Relaxed surfaces of Al10Ge2O19 (Cmc21)

Miller indices refer to the conventional cell with roughly a = 5.9 Å, b = 30.9 Å, c = 7.8 Å. A slab's termination, or an adsorbate's site, needn't be the most stable one. Unless it was free, the lattice is the bulk crystal's, which may come from another functional.

A (041) slab (40 Al, 8 Ge and 76 O atoms), relaxed in r2SCAN with the first 41 atoms held:
124
Lattice="5.866 0 0 -2.933 21.7519 0 0 0 26.4655" pbc="T T F"
O 0 17.866 10.964
O 2.933 17.949 11.027
O 1.485 4.544 11.231
O 4.381 4.544 11.231
Al 2.933 16.296 11.392
Al 2.933 5.372 11.647
Al 0 5.372 11.659
O 0 13.037 11.658
O 2.933 2.371 11.818
O 2.933 13.468 11.763
O 0 2.386 11.874
O 1.498 8.491 12.416
O 4.368 8.491 12.416
O -1.448 19.71 12.397
O 1.448 19.71 12.397
O 0 10.809 12.797
O 2.933 15.853 13.198
Al 0 20.14 13.218
Al 2.933 20.152 13.218
O 0 5.888 13.271
O 2.933 6.089 13.33
Ge 2.933 7.883 13.286
Al 0 9.01 13.271
Al 0 12.545 13.366
Ge 2.933 14.016 13.449
Al 0 1.721 13.491
Al 2.933 1.899 13.462
O 0 0.021 13.707
O 2.933 0.084 13.907
O -1.445 13.271 14.068
O 1.445 13.271 14.068
O 1.461 2.341 14.256
O 4.405 2.341 14.256
O 2.933 19.129 14.731
O 2.933 8.608 14.847
O 0 19.37 14.809
O 0 8.673 14.929
Al 2.933 16.45 14.924
Al 0 5.7 14.975
Al 2.933 5.674 15.153
O 2.933 14.751 15.446
O 1.487 3.015 6.982
O 4.379 3.015 6.982
O -1.478 14.359 6.981
O 1.478 14.359 6.981
Ge 2.933 2.423 7.744
Al 0 14.592 7.722
Al 0 3.063 7.785
Al 2.933 14.592 7.815
O 2.933 0.68 7.873
Al 0 18.087 8.156
O 0 16.367 8.538
O 2.933 16.142 8.676
O -1.488 18.698 8.801
O 1.488 18.698 8.801
Al 2.933 17.764 8.913
O 2.933 13.539 9.333
O 2.933 3.061 9.422
O 0 13.919 9.407
Al 2.933 0.205 9.548
O 0 3.09 9.488
Al 2.933 10.858 9.839
O 2.933 9.15 9.936
O 1.491 0.946 10.221
O 4.375 0.946 10.221
O -1.45 11.606 10.199
O 1.45 11.606 10.199
O 0 20.334 10.211
O 0 9.3 10.335
Ge 0 16.219 10.326
O 2.933 20.368 10.396
Al -1.482 13.567 10.482
Al 1.482 13.567 10.482
O 0 6.9 10.581
Al 1.45 8.051 10.644
Al 4.416 8.051 10.644
Al 0 0.318 10.713
Al 1.492 2.784 10.668
Al 4.374 2.784 10.668
Al -1.432 19.277 10.655
Al 1.432 19.277 10.655
O 2.933 6.927 10.765
Ge 0 10.991 11.016
O -1.433 15.438 10.964
O 1.433 15.438 10.964
O 0 11.674 14.922
O 1.459 6.423 15.561
O 4.407 6.423 15.561
O -1.439 17.133 15.572
O 1.439 17.133 15.572
O 0 4.055 15.743
Ge 2.933 0.009 15.762
O 2.933 4.017 15.812
O 0 14.791 15.819
Al 1.422 2.89 15.968
Al 4.444 2.89 15.968
Al -1.373 13.484 15.954
Al 1.373 13.484 15.954
Al -1.48 19.053 15.961
Al 1.48 19.053 15.961
O -1.499 21.039 16.263
O 1.499 21.039 16.263
O 2.933 1.678 16.387
Al 1.411 8.14 16.411
Al 4.455 8.14 16.411
Ge 0 16.479 16.44
Al 0 11.007 16.475
O 2.933 12.519 16.471
O 0 1.785 16.65
Al 2.933 10.787 16.844
O 1.411 10.106 16.862
O 4.455 10.106 16.862
Al 0 0.035 17.109
O 0 12.739 17.053
O 0 18.785 17.077
O 2.933 18.906 17.121
O 2.933 8.009 17.258
O 0 7.8 17.378
O 0 16.462 18.152
O 2.933 21.131 18.698
Al 0 18.18 18.773
Ge 2.933 19.372 18.885
O -1.474 18.712 19.516
O 1.474 18.712 19.516
